Relaxed structures: AgIr on amorphous Al2O3

The learned potential PET-MAD made the oxide and the electrode by melting and quenching. DFT then relaxed the atoms toward forces of 0.1 eV/Å.

A periodic stack of oxide and electrode (Ag39Al58Ir39O87), relaxed in r2SCAN:
223
Lattice="10.5 0 0 0 10.5 0 0 0 27.5524" pbc="T T T"
O 7.993 8.463 -0.002
Al 10.293 3.377 0.366
O 2.304 5.986 0.47
O 7.343 5.734 0.616
Al 0.658 6.395 0.631
O 1.58 3.27 1.007
O 4.7 1.754 1.127
O 4.527 4.659 1.137
O 9.487 1.943 1.177
O 6.947 3.264 1.321
O 10.235 4.989 1.28
O 2.884 9.615 1.297
O 7.099 0.25 1.364
Al 5.311 10.441 1.409
Al 10.354 0.398 1.539
Al 7.808 1.795 1.723
Al 7.689 9.046 1.694
Al 5.276 3.228 1.931
Al 3.214 5.59 1.883
O 0.665 7.726 1.86
O 5.903 8.669 1.865
O 1.279 1.078 2.234
Al 7.378 5.931 2.382
Al 2.222 8.387 2.365
O 9.364 9.65 2.354
O 3.493 7.217 2.608
O 8.202 7.494 2.587
Al 1.74 2.908 2.738
Al 2.829 0.399 2.839
Al 9.96 4.756 3.021
O 4.604 0.09 3.096
Al 5.14 7.692 3.133
Al 9.832 7.939 3.138
O 8.243 4.634 3.233
O 2.496 4.684 3.244
O 5.887 6.099 3.293
O 7.797 1.87 3.446
O 0.227 3.3 3.62
O 5.686 3.472 3.628
O 2.954 2.018 3.657
O 1.977 9.521 3.728
O 10.289 6.24 3.779
Al 7.473 3.45 4.344
O 5.209 8.58 4.649
Al 5.245 4.829 4.734
O 10.079 0.633 4.834
Al 5.258 10.355 4.755
Al 8.313 0.991 4.892
O 10.273 8.357 4.869
Al 2.697 5.18 5.035
Al 0.762 9.793 5.072
Al 10.467 2.386 5.16
O 4.146 6.218 5.183
O 6.88 0.167 5.313
Al 3.147 2.236 5.414
O 8.744 2.685 5.51
O 3.819 3.854 5.516
Al 10.412 6.634 5.505
O 6.763 4.548 5.616
O 4.011 0.691 5.791
O 1.407 5.858 5.934
O 1.486 2.498 5.95
Al 4.895 7.571 6.088
O 9.068 6.134 6.473
O 1.56 10.03 6.55
Al 7.413 5.669 6.848
O 6.308 6.977 6.848
O 3.919 8.612 7.039
Al 3.191 10.188 7.157
Ag 7.585 10.119 7.782
Ag 6.031 2.016 8.133
Ag 2.089 5.109 8.212
Ag 0.782 2.665 8.256
Ag 0.095 10.396 8.379
Ag 9.732 5.018 8.516
Ag 9.224 7.845 8.498
Ag 3.596 7.472 8.95
Ag 3.291 1.736 9.017
Ag 8.71 1.807 9.086
Ag 4.582 4.338 9.103
Ag 7.332 4.193 9.505
Ag 6.21 6.74 9.499
Ag 5.222 10.195 9.512
Ag 2.513 9.791 9.95
Ag 0.931 6.59 10.189
Ag 7.578 9.061 10.346
Ir 0.842 1.449 10.713
Ir 2.09 3.772 10.717
Ag 5.467 2.281 10.808
Ir 9.978 3.655 10.829
Ag 10.323 9.072 10.762
Ag 8.662 6.456 10.942
Ir 3.648 5.996 11.125
Ir 5.007 8.275 11.566
Ag 8.915 1.122 11.807
Ir 3.071 1.623 12.046
Ir 2.491 8.026 12.151
Ir 6.399 0.018 12.344
Ag 6.154 5.775 12.31
Ag 7.386 3.282 12.407
Ir 1.359 10.313 12.617
Ir 3.795 4.004 12.717
Ir 1.605 5.596 12.724
Ir 9.622 4.804 12.948
Ir 8.548 9.216 12.979
Ir 3.946 9.998 13.086
Ir 1.096 2.836 13.188
Ir 0.268 7.862 13.365
Ir 5.169 1.92 13.603
Ir 8.334 6.79 13.757
Ag 3.991 6.659 14.003
Ir 6.182 8.556 14.013
Ir 10.235 0.44 14.346
Ir 7.567 0.204 14.809
Ir 5.305 4.287 14.771
Ir 2.544 4.288 15.02
Ir 7.877 4.279 14.986
Ag 2.226 9.142 15.112
Ir 0.986 6.289 15.195
Ir 10.419 4.055 15.252
Ir 9.395 8.753 15.401
Ir 4.895 0.081 15.456
Ir 6.453 6.437 15.528
Ir 1.345 1.977 15.687
Ir 9.088 2.006 15.934
Ir 6.539 2.276 15.933
Ir 3.923 2.384 15.921
Ir 9.091 6.257 16.186
Ir 4.721 8.2 16.22
Ir 2.955 6.521 16.712
Ir 0.164 10.469 16.884
Ir 0.696 7.854 17.118
Ir 2.794 0.462 17.171
Ag 7.363 8.511 17.23
Ag 5.285 4.744 17.493
Ag 2.57 3.967 17.873
Ag 7.883 0.643 18.006
Ag 7.98 3.571 18.009
Ag 0.092 2.585 18.229
Ag 5.279 9.989 18.272
Ag 5.248 2.135 18.413
Ag 10.475 5.363 18.426
Ag 7.786 6.184 18.65
Ag 5.145 7.145 18.694
Ag 2.775 8.575 18.656
Ag 9.522 8.933 18.928
Ag 1.202 0.265 19.376
O 2.862 3.747 20.263
Al 9.012 4.328 20.771
O 7.41 5.098 20.823
O 4.013 8.567 20.76
O 7.077 10.126 21.096
Al 2.022 2.514 21.152
O 8.607 2.563 21.214
Al 2.796 5.224 21.173
O 9.627 8.167 21.169
O 1.872 6.804 21.327
O 0.48 3.377 21.379
Al 5.477 9.264 21.378
O 6.505 7.719 21.522
O 0.993 0.97 21.585
Al 8.048 8.679 21.603
O 4.427 5.611 21.735
Al 6.17 5.951 21.653
Al 7.49 1.266 21.752
O 9.896 5.459 22.034
Al 0.183 7.049 21.982
Al 10.041 1.934 22.127
Al 3.086 7.949 22.097
O 3.091 1.818 22.534
O 6.127 1.92 22.498
O 8.943 0.592 22.712
O 2.047 9.168 22.839
Al 2.037 0.422 22.913
O 2.225 4.712 22.878
O 4.865 9.935 22.854
Al 0.469 4.366 23.026
Al 4.659 2.127 23.337
O 8.079 8.611 23.382
O 6.56 5.868 23.461
Al 3.725 5.322 23.645
O 3.655 7.172 23.585
O 10.456 2.763 23.655
O 4.827 3.849 23.816
O 0.396 7.361 23.814
Al 6.997 7.456 24.138
Al 8.768 10.115 24.182
Al 6.442 4.335 24.384
Al 5.502 10.098 24.441
O 1.234 0.238 24.493
O 7.828 3.236 24.475
Al 1.262 8.866 24.461
O 10.258 4.953 24.698
O 7.158 0.105 24.787
O 4.713 1.168 24.902
O 5.648 8.353 24.887
Al 9.638 3.31 25.149
Al 9.849 6.59 25.104
O 9.92 9.168 25.197
O 9.285 1.252 25.449
Al 7.574 1.7 25.358
O 3.594 5.655 25.415
Al 4.085 7.422 25.387
O 8.037 6.852 25.473
O 2.694 8.669 25.787
Al 0.487 0.86 26.009
O 6.152 4.696 26.108
O 0.628 2.732 26.34
O 3.84 3.203 26.6
Al 4.901 1.682 26.722
O 6.602 2.204 26.67
O 2.233 0.899 26.807
O 8.938 3.778 26.807
Al 4.476 5.035 26.818
O 10.401 7.142 26.765
O 5.133 6.91 26.896
Al 9.606 8.767 26.885
Al 6.938 7.02 27.004
Al 2.283 2.64 27.085
Al 3.076 9.881 27.096
O 4.788 10.342 27.155
Al 7.271 4.024 27.312
O 10.491 10.205 27.448

A periodic stack of oxide and electrode (Ag39Al58Ir39O87), relaxed in r2SCAN:
223
Lattice="10.5 0 0 0 10.5 0 0 0 28.2435" pbc="T T T"
Al 2.909 6.504 0.136
O 6.245 4.197 0.166
O 9.042 5.131 0.185
Al 0.316 1.101 0.343
Al 5.776 2.504 0.446
O 6.502 6.682 0.351
O 2.872 4.801 0.492
O 4.003 2.063 0.601
Al 3.539 0.312 0.754
O 1.712 10.471 0.777
Al 2.693 3.212 0.948
O 1.035 6.729 0.868
Al 1.141 8.546 0.966
Al 7.47 5.371 1.097
Al 5.689 8.204 1.084
O 9.779 8.877 1.226
Al 10.154 5.865 1.37
O 4.096 7.268 1.448
O 4.946 10.042 1.543
O 10.143 1.76 1.837
O 6.232 2.044 2.078
O 8.739 6.69 2.155
O 8.048 10.361 2.482
Al 6.29 0.299 2.596
O 0.233 4.733 2.574
O 6.621 8.255 2.564
O 1.934 8.445 2.602
Al 8.471 8.576 2.619
O 2.266 2.924 2.659
O 7.362 4.7 2.712
Al 0.485 3.01 2.802
Al 3.273 7.214 3.048
Al 9.191 1.042 3.293
Al 6.609 3.279 3.478
O 2.668 5.632 3.602
Al 8.068 6.089 3.784
O 7.817 2.022 3.993
O 4.879 3.562 4.014
Al 1.063 9.005 4.01
Al 3.055 3.817 4.105
O 10.184 10.118 4.118
O 10.318 2.235 4.197
Al 0.834 5.589 4.182
O 5.827 10.209 4.179
O 8.432 7.952 4.315
Al 6.039 8.273 4.312
O 4.198 7.98 4.415
O 6.418 6.476 4.556
O 9.514 5.474 4.664
O 0.915 7.368 4.761
O 2.233 9.902 4.957
O 1.416 4.091 5.05
O 7.097 3.965 5.338
O 3.35 2.397 5.526
Al 0.393 2.805 5.742
Al 7.89 2.355 5.793
Al 5.001 3.124 5.84
Al 3.387 8.784 5.796
Al 5.903 0.031 5.924
Al 10.074 10.487 5.947
Al 2.716 0.828 5.979
Al 6.35 5.464 6.02
Al 8.216 8.044 6.104
O 6.633 8.862 6.072
O 8.599 0.787 6.219
O 6.136 1.769 6.228
O 0.941 1.18 6.324
Al 9.287 5.193 6.404
O 4.182 10.271 6.421
O 9.401 3.399 6.534
O 4.942 4.677 6.634
Al 0.76 7.521 6.6
O 9.871 8.776 6.559
O 7.882 6.31 6.669
O 2.349 8.088 6.98
O 0.1 6.037 7.146
Ag 2.11 1.857 8.759
Ag 9.792 2.286 8.872
Ag 2.503 9.472 8.98
Ag 9.257 6.681 9.109
Ag 8.999 9.74 9.057
Ag 2.586 4.724 9.23
Ag 7.126 3.079 9.426
Ir 5.085 7.129 9.456
Ag 6.681 0.508 10.046
Ir 6.963 5.701 10.284
Ir 7.176 8.254 10.495
Ir 0.513 0.317 10.586
Ag 3.969 1.225 10.616
Ir 2.856 7.197 10.64
Ag 4.831 3.887 10.656
Ir 0.456 8.181 10.713
Ir 9.043 4.308 10.986
Ir 0.628 5.671 11.027
Ag 1.167 2.989 11.051
Ir 4.78 9.099 11.058
Ir 9.004 1.739 11.4
Ir 2.346 9.578 11.753
Ir 8.962 6.903 11.922
Ir 9.154 9.596 11.912
Ir 5.1 6.532 12.044
Ir 2.904 5.172 12.121
Ag 6.274 2.204 12.457
Ir 6.7 9.817 12.577
Ir 7.273 4.982 12.686
Ag 3.31 2.586 12.98
Ir 4.195 10.481 13.245
Ag 0.869 1.246 13.298
Ir 0.775 7.165 13.259
Ir 9.178 3.245 13.487
Ir 0.96 4.424 13.551
Ir 8.552 0.809 13.777
Ir 4.973 4.675 13.82
Ir 7.88 7.991 14.051
Ir 5.315 8.159 14.066
Ir 3.287 6.626 14.233
Ir 9.316 5.733 14.275
Ir 2.237 9.148 14.318
Ir 10.15 9.308 14.328
Ag 5.215 2.075 15.053
Ir 7.204 4.398 15.129
Ir 6.752 10.148 15.175
Ag 2.475 1.542 15.508
Ir 1.048 6.185 15.629
Ag 2.999 4.247 15.791
Ir 4.226 9.974 15.836
Ag 0.189 3.486 16.004
Ir 5.283 6.036 15.957
Ag 7.884 2.017 16.109
Ir 7.743 6.593 16.22
Ag 10.393 0.761 16.285
Ir 0.724 8.474 16.444
Ir 8.666 8.986 16.49
Ir 3.25 7.777 16.587
Ir 5.959 8.328 16.844
Ag 5.522 3.619 17.296
Ag 8.573 4.174 17.673
Ag 5.771 0.725 17.779
Ag 2.281 0.017 17.904
Ag 2.978 2.829 18.145
Ag 9.555 6.954 18.313
Ag 0.924 4.927 18.356
Ag 3.731 5.613 18.353
Ag 8.359 1.076 18.619
Ag 0.369 2.166 18.671
Ag 6.542 5.981 18.809
Ag 10.275 9.649 18.841
Ag 4.382 8.94 18.91
Ag 1.737 7.554 18.953
Ag 7.46 8.825 19.077
Ag 6.68 3.103 19.658
Ag 4.068 1.127 19.895
Ag 8.834 5.058 20.206
Ag 6.66 0.504 20.704
O 0.308 2.911 21.145
O 3.575 8.942 21.101
O 6.609 7.787 21.192
Al 6.207 5.312 21.523
O 1.998 5.503 21.521
O 0.622 10.229 21.523
Al 10.445 1.375 21.817
O 5.81 3.609 21.763
Al 4.967 8.088 21.788
Al 0.666 6.721 21.866
O 9.627 7.721 21.943
O 4.69 6.247 21.954
Al 2.175 9.518 21.975
O 8.875 0.609 22.068
Al 1.056 4.093 22.147
Al 7.875 7.458 22.341
Al 9.582 9.482 22.534
Al 3.47 5.144 22.694
O 1.717 7.929 22.696
O 6.705 1.097 23.034
O 7.288 5.893 22.989
O 2.456 3.596 23.051
O 0.132 5.362 23.125
O 5.233 9.268 23.108
Al 5.807 2.668 23.28
O 2.475 0.052 23.415
O 7.975 8.899 23.36
Al 8.41 1.651 23.637
O 10.332 1.801 23.619
O 4.678 4.134 23.923
O 7.464 3.24 24.023
Al 6.77 10.048 23.968
O 4.465 1.592 24.077
O 10.415 9.692 24.077
O 3.172 6.1 24.248
Al 4.161 10.252 24.164
Al 2.308 7.593 24.314
Al 3.282 2.829 24.421
Al 1.02 0.624 24.476
Al 7.368 4.942 24.506
Al 0.02 5.697 24.838
O 8.1 0.634 25.108
O 3.274 8.825 25.106
O 0.759 7.28 25.166
O 1.872 1.984 25.279
Al 4.248 5.218 25.387
O 8.839 5.45 25.392
O 5.657 10.056 25.36
Al 10.409 8.832 25.596
O 6.093 5.312 25.739
O 3.301 3.819 25.986
O 1.121 10.084 26.146
O 0.554 4.592 26.175
Al 1.703 3.27 26.478
Al 2.659 9.381 26.645
Al 8.183 1.401 26.683
O 8.876 2.913 26.749
O 9.216 8.391 26.706
Al 9.364 4.492 26.821
O 4.121 6.231 26.981
Al 5.762 10.31 27.052
Al 5.704 5.628 27.441
O 3.992 10.296 27.362
O 6.5 1.401 27.459
O 9.303 0.475 27.779
O 2.322 8.184 27.837
Al 8.688 9.296 28.04
O 1.353 2.539 28.088
O 6.811 9.246 28.085

A periodic stack of oxide and electrode (Ag39Al58Ir39O87), relaxed in r2SCAN:
223
Lattice="10.5 0 0 0 10.5 0 0 0 28.0783" pbc="T T T"
O 4.784 2.174 0.047
O 10.413 7.173 0.131
O 6.212 10.233 0.143
O 6.982 3.799 0.249
O 4.169 5.119 0.155
Al 6.032 8.544 0.37
Al 5.304 3.81 0.535
O 0.639 1.462 0.671
O 7.742 7.992 0.715
Al 0.773 3.229 0.886
Al 5.937 1.121 1.073
Al 2.621 5.071 1.052
O 0.728 9.367 1.178
O 4.605 8.327 1.324
Al 8.089 3.374 1.513
O 7.607 1.602 1.748
O 2.369 3.444 1.74
O 9.844 3.748 1.799
O 1.835 6.362 1.91
Al 0.528 7.645 1.9
Al 1.013 0.366 2.072
O 4.987 3.829 2.297
O 4.939 1.214 2.549
Al 7.892 7.567 2.459
O 6.322 6.766 2.647
O 9.468 6.788 2.592
O 2.523 0.83 2.82
Al 3.579 2.588 2.773
O 7.737 4.545 2.777
Al 8.312 0.444 2.918
Al 4.771 7.636 2.886
O 10.09 0.451 3.085
Al 6.052 5.041 3.097
O 7.758 9.233 3.169
Al 9.502 5.056 3.314
Al 4.003 0.079 3.526
O 3.913 6.241 3.477
Al 2.132 6.351 3.731
O 1.207 7.984 3.693
O 0.662 5.273 4.091
O 4.555 8.978 4.055
O 3.144 3.171 4.436
O 8.155 1.062 4.54
O 5.91 5.035 4.802
Al 10.097 0.62 4.903
O 0.181 2.285 5.038
O 8.869 4.617 5.043
O 7.805 7.173 5.001
Al 7.863 8.885 4.992
O 4.054 0.811 5.104
Al 0.543 8.606 5.255
O 9.476 9.467 5.321
Al 1.684 3.056 5.548
O 2.578 5.936 5.506
O 1.251 10.265 5.493
Al 7.415 5.575 5.619
Al 4.373 5.705 5.611
Al 4.237 2.524 5.829
Al 0.863 5.764 5.884
Al 4.949 8.891 5.933
O 6.622 9.81 5.926
Al 9.538 3.308 6.038
Al 7.256 1.142 6.067
O 5.106 7.191 6.195
Al 2.75 0.285 6.285
O 5.904 2.203 6.425
O 0.355 7.317 6.375
O 0.617 4.152 6.578
O 2.619 2.035 6.68
O 4.401 4.178 6.672
O 8.644 2.015 6.8
O 3.702 9.531 6.98
O 7.203 4.807 7.157
Al 5.918 3.671 7.652
Ag 7.228 8.174 7.987
Ag 0.315 9.013 8.619
Ag 3.402 2.876 8.924
Ag 1.484 4.852 8.865
Ag 8.156 2.588 9.045
Ag 4.178 6.136 9.22
Ag 7.251 5.518 9.333
Ag 5.585 0.517 9.401
Ag 3.479 9.109 9.468
Ag 8.302 10.276 9.488
Ag 1.593 0.72 9.654
Ag 8.956 7.558 10.057
Ir 5.825 3.203 10.217
Ag 1.605 7.147 10.219
Ag 6.093 7.882 10.387
Ag 9.781 4.932 10.604
Ir 1.472 3.202 11.004
Ir 9.731 1.912 11.051
Ir 3.772 1.663 11.326
Ir 10.303 9.835 11.331
Ir 3.748 4.521 11.365
Ir 7.118 1.172 11.673
Ir 6.176 5.339 11.793
Ir 4.983 9.847 11.936
Ir 3.9 7.151 11.963
Ir 2.26 9.141 12.088
Ir 7.958 3.539 12.283
Ag 7.882 9.044 12.27
Ir 10.406 7.442 12.393
Ir 1.372 1.065 12.509
Ir 1.515 5.413 12.555
Ir 8.295 6.234 12.843
Ir 5.368 3.025 12.889
Ir 10.392 3.446 13.087
Ir 9.26 0.917 13.321
Ir 2.713 3.167 13.301
Ir 6.088 7.437 13.491
Ir 3.83 0.862 13.764
Ir 4.413 5.374 13.815
Ir 0.465 9.593 13.919
Ir 3.981 8.788 14.063
Ag 6.567 0.147 14.153
Ir 1.84 7.404 14.176
Ir 10.171 5.69 14.54
Ag 6.94 4.465 14.732
Ir 2.191 5.012 15.118
Ir 7.96 6.931 15.242
Ag 8.248 2.241 15.397
Ir 5.327 2.266 15.439
Ag 8.683 9.596 15.531
Ir 0.316 3.347 15.609
Ir 0.353 0.884 15.727
Ir 2.677 2.228 15.663
Ir 5.904 8.495 15.9
Ir 2.064 9.372 15.923
Ir 3.779 6.955 15.971
Ir 4.338 10.464 16.159
Ir 4.415 4.386 16.319
Ag 10.44 7.595 16.461
Ir 6.157 6.134 16.894
Ag 8.903 4.92 16.959
Ag 6.939 0.63 17.155
Ag 1.114 5.267 17.618
Ag 6.712 3.45 17.781
Ag 7.837 8.31 17.921
Ag 9.31 2.122 17.96
Ag 4.355 2.043 18.13
Ag 10.441 9.859 18.062
Ag 1.504 2.553 18.238
Ag 2.181 7.74 18.212
Ag 2.569 0 18.403
Ag 5.275 9.732 18.708
Ag 3.468 4.542 18.906
Ag 4.835 6.973 18.978
Ag 7.546 5.852 19.227
Ag 10.02 7.182 19.333
Ag 8.238 0.023 19.505
Ag 9.96 4.392 19.621
O 3.877 7.5 20.946
O 5.495 10.116 21.057
O 2.311 4.836 21.167
O 9.142 2.988 21.323
Al 2.622 6.475 21.565
O 6.239 2.561 21.718
O 1.067 7.364 21.658
Al 4.31 9.015 21.677
O 1.1 2.088 21.764
Al 8.967 6.609 21.816
O 2.704 9.909 21.758
Al 7.693 3.629 21.878
O 7.56 5.442 21.914
Al 6.406 0.767 21.96
Al 1.15 9.063 22.018
O 10.418 10.316 21.991
O 8.135 0.662 22.238
Al 9.892 1.646 22.156
O 3.483 2.366 22.2
Al 2.037 3.516 22.183
O 8.382 8.148 22.331
Al 2.369 1.006 22.389
Al 4.898 3.226 22.665
O 4.933 4.945 22.706
Al 8.92 9.675 22.782
Al 6.487 5.362 23.33
O 9.849 6.153 23.427
O 2.7 6.563 23.398
O 4.694 8.569 23.352
O 5.731 0.564 23.598
O 7.419 3.788 23.724
Al 0.98 6.942 23.746
O 0.988 8.703 23.768
O 9.995 2.279 23.919
O 1.966 3.662 24.001
O 1.825 0.74 24.057
Al 4.174 7.038 24.265
O 4.874 3.066 24.513
O 6.09 6.612 24.471
O 9.302 9.978 24.497
Al 5.104 9.679 24.725
Al 8.622 2.973 24.807
Al 1.155 2.2 24.919
Al 0.596 10.063 24.868
Al 5.855 1.679 24.96
Al 3.378 3.909 25.1
Al 9.525 5.847 25.182
O 6.783 9.265 25.446
O 7.574 1.603 25.508
O 3.891 5.579 25.534
O 0.7 6.348 25.51
O 3.959 8.419 25.629
Al 6.856 7.519 25.738
O 4.746 0.613 25.827
O 9.209 4.274 25.76
Al 8.2 10.39 25.811
O 0.369 1.058 26.069
O 8.534 7.123 26.095
O 2.688 2.637 26.172
O 1.035 9.132 26.347
Al 2.698 8.874 26.829
Al 3.635 1.343 26.987
Al 4.218 6.447 27.049
O 5.789 7.275 27.145
Al 1.073 6.323 27.214
O 9.158 9.825 27.226
Al 0.553 0.004 27.535
O 2.639 7.175 27.456
Al 9.054 8.08 27.598
O 2.713 10.485 27.572
O 1.304 4.69 27.933

A periodic stack of oxide and electrode (Ag39Al58Ir39O87), relaxed in r2SCAN:
223
Lattice="10.5 0 0 0 10.5 0 0 0 28.7183" pbc="T T T"
O 7.563 10.105 0.074
Al 3.334 1.756 0.253
O 4.252 3.29 0.258
O 4.647 0.423 0.526
Al 8.91 5.792 0.516
Al 1.692 5.939 0.533
O 5.299 8.002 0.487
Al 4.026 9.28 0.685
Al 5.893 3.72 0.822
O 8.271 4.103 0.777
Al 9.37 10.081 0.833
Al 6.35 0.499 0.976
O 9.479 1.326 0.989
O 6.761 2.19 0.959
O 0.046 5.479 1.008
O 0.759 10.012 1.031
O 7.84 6.937 1.085
O 1.829 7.567 1.216
Al 0.841 1.292 1.525
O 5.458 5.299 1.714
Al 6.278 7 1.71
Al 8.527 2.588 1.786
O 2.66 1.786 2.045
O 2.223 5.002 2.079
O 3.522 9.365 2.379
O 8.946 9.435 2.399
O 10.463 2.952 2.503
Al 0.508 4.649 2.57
O 6.26 10.264 2.615
Al 3.889 5.206 2.663
Al 2.477 7.987 2.805
O 3.828 6.873 3.24
O 0.53 0.558 3.327
O 7.708 2.503 3.3
O 6.504 7.775 3.326
Al 4.674 10.116 3.54
Al 3.295 2.438 3.564
Al 7.569 9.361 3.585
Al 10.33 9.446 3.554
O 4.205 3.965 3.845
O 4.663 1.338 3.934
O 1.153 8.277 3.918
O 10.212 5.21 3.951
Al 0.311 2.106 4.083
Al 6.459 1.795 4.253
Al 5.106 7.432 4.411
O 1.835 2.943 4.498
O 9.003 8.978 4.698
O 7.259 0.323 4.928
O 4.622 9.011 4.867
O 5.492 5.987 5.319
O 9.844 1.732 5.443
O 2.035 6.055 5.494
O 6.146 2.946 5.556
Al 9.81 5.322 5.615
Al 4.909 4.271 5.698
Al 1.209 7.57 5.673
Al 1.982 4.336 5.792
Al 8.531 0.716 6.1
O 8.177 4.909 6.129
O 10.064 6.987 6.163
Al 8.91 8.315 6.341
O 3.458 3.857 6.526
O 0.324 4.084 6.471
Al 6.818 6.042 6.551
O 1.283 9.019 6.611
O 7.352 7.654 6.702
Al 7.264 3.499 6.824
Al 10.182 2.535 7.1
O 9.202 9.908 7.11
O 8.333 2.18 7.237
O 6.032 4.662 7.359
O 0.709 1.305 7.716
Ag 4.479 8.887 7.84
Al 0.471 10.069 7.756
Ag 4.631 1.207 8.176
Ag 3.647 3.858 8.904
Ag 7.112 0.417 9.078
Ag 6.961 7.988 9.164
Ag 1.348 5.602 9.423
Ag 2.113 8.77 9.469
Ag 0.7 2.829 9.728
Ag 6.27 5.21 9.838
Ag 9.963 7.83 9.794
Ag 9.165 4.79 9.89
Ag 3.835 6.663 10.059
Ag 2.807 1.17 10.192
Ag 4.835 9.818 10.354
Ag 5.71 2.477 10.507
Ag 0.086 10.442 10.565
Ag 8.638 2.143 10.719
Ag 7.908 9.672 11.348
Ir 8.179 6.752 11.499
Ag 3.284 3.637 11.574
Ir 5.905 7.601 11.648
Ag 1.461 7.104 11.79
Ag 0.751 4.434 11.947
Ag 2.446 9.608 12.161
Ir 7.243 4.32 12.304
Ir 4.886 5.532 12.501
Ag 1.404 1.715 12.577
Ir 4.303 1.254 12.656
Ir 6.964 1.455 12.845
Ir 5.316 9.486 13.095
Ir 9.552 0.425 13.2
Ir 9.595 8.246 13.187
Ir 9.306 2.985 13.315
Ir 9.378 5.627 13.476
Ir 3.58 7.549 13.852
Ir 5.338 3.41 13.966
Ir 7.287 7.119 13.97
Ir 2.978 4.989 14.203
Ir 7.613 9.672 14.346
Ir 1.018 6.854 14.49
Ir 0.751 9.62 14.649
Ir 3.321 10.1 14.72
Ir 0.611 4.171 14.819
Ir 7.573 4.384 14.839
Ag 2.898 2.29 14.894
Ir 5.508 1.019 14.966
Ir 5.309 5.878 15.038
Ir 0.27 1.619 15.244
Ir 8.129 1.607 15.207
Ir 5.363 8.538 15.6
Ir 9.527 5.845 16.135
Ir 2.674 8.13 16.201
Ir 8.091 8.04 16.294
Ir 1.883 5.668 16.611
Ir 6.493 2.862 16.661
Ir 9.239 3.399 16.694
Ir 9.494 10.344 16.677
Ag 4.05 3.963 16.782
Ir 0.172 8.033 16.751
Ir 6.843 10.394 16.86
Ir 1.688 10.492 16.901
Ir 6.878 5.548 17.053
Ag 1.621 2.806 17.419
Ir 4.364 6.64 17.35
Ag 4.251 1.249 17.498
Ir 6.339 8.017 18.052
Ag 0.144 4.805 18.639
Ag 3.818 9.246 18.554
Ag 8.891 6.984 18.695
Ag 9.919 1.68 18.79
Ag 7.057 1.723 19.003
Ag 1.9 7.189 18.963
Ag 5.71 4.183 19.079
Ag 2.916 4.639 19.239
Ag 0.36 9.481 19.175
Ag 8.124 9.704 19.229
Ag 2.272 0.992 19.52
Ag 4.815 6.853 20
O 8.587 5.798 20.62
Al 9.439 4.517 21.447
Al 9.415 7.15 21.392
O 0.147 8.4 21.394
O 10.118 2.917 21.506
O 3.654 4.049 21.599
O 2.398 1.309 22.003
O 0.005 5.785 22.15
O 8.165 0.775 22.344
O 8.139 8.05 22.329
O 6.032 6.145 22.372
Al 2.617 2.967 22.454
Al 4.499 5.235 22.53
Al 8.945 2.271 22.626
O 8.134 3.936 22.664
Al 0.79 8.802 22.917
O 3.192 6.363 23.004
Al 8.4 9.714 22.976
Al 1.467 5.798 23.089
O 2.451 9.344 23.146
Al 3.056 0.527 23.413
Al 6.958 4.965 23.381
Al 6.681 7.587 23.351
O 1.695 4.091 23.549
O 5.425 4.173 23.792
O 10.047 9.734 23.778
O 5.029 8.104 23.925
O 3.418 2.32 24.047
O 1.091 7.337 23.981
Al 3.249 7.91 23.962
O 7.116 9.323 24.163
O 9.283 2.269 24.413
O 7.427 6.288 24.51
O 4.074 10.48 24.753
Al 4.967 2.81 24.868
Al 5.546 9.53 24.895
Al 2.401 3.885 25.22
O 6.362 1.842 25.265
O 9.922 5.308 25.355
Al 9.966 3.538 25.499
Al 10.107 9.66 25.543
Al 8.044 1.611 25.579
O 2.11 5.623 25.607
Al 0.597 6.677 25.68
O 2.958 8.187 25.709
O 9.723 7.892 25.759
O 1.083 2.925 25.992
Al 8.453 6.599 25.956
O 3.981 3.724 26.075
O 1.026 10.437 26.21
O 8.622 10.496 26.162
Al 3.401 9.861 26.485
O 5.205 9.294 26.645
O 8.671 2.936 26.666
Al 2.922 6.725 26.813
O 4.719 6.393 26.904
O 7.339 7.803 26.872
Al 1.529 1.461 26.957
O 3.247 1.078 27.117
Al 5.667 7.756 27.418
Al 8.197 9.239 27.412
O 8.621 5.611 27.474
O 1.187 7.131 27.462
Al 4.408 4.596 27.568
Al 7.884 4.038 27.732
O 6.183 4.297 27.846
O 2.859 9.108 28.106
O 2.93 5.436 28.162
O 9.763 8.944 28.187
O 1.486 1.924 28.645
Al 1.11 8.676 28.582
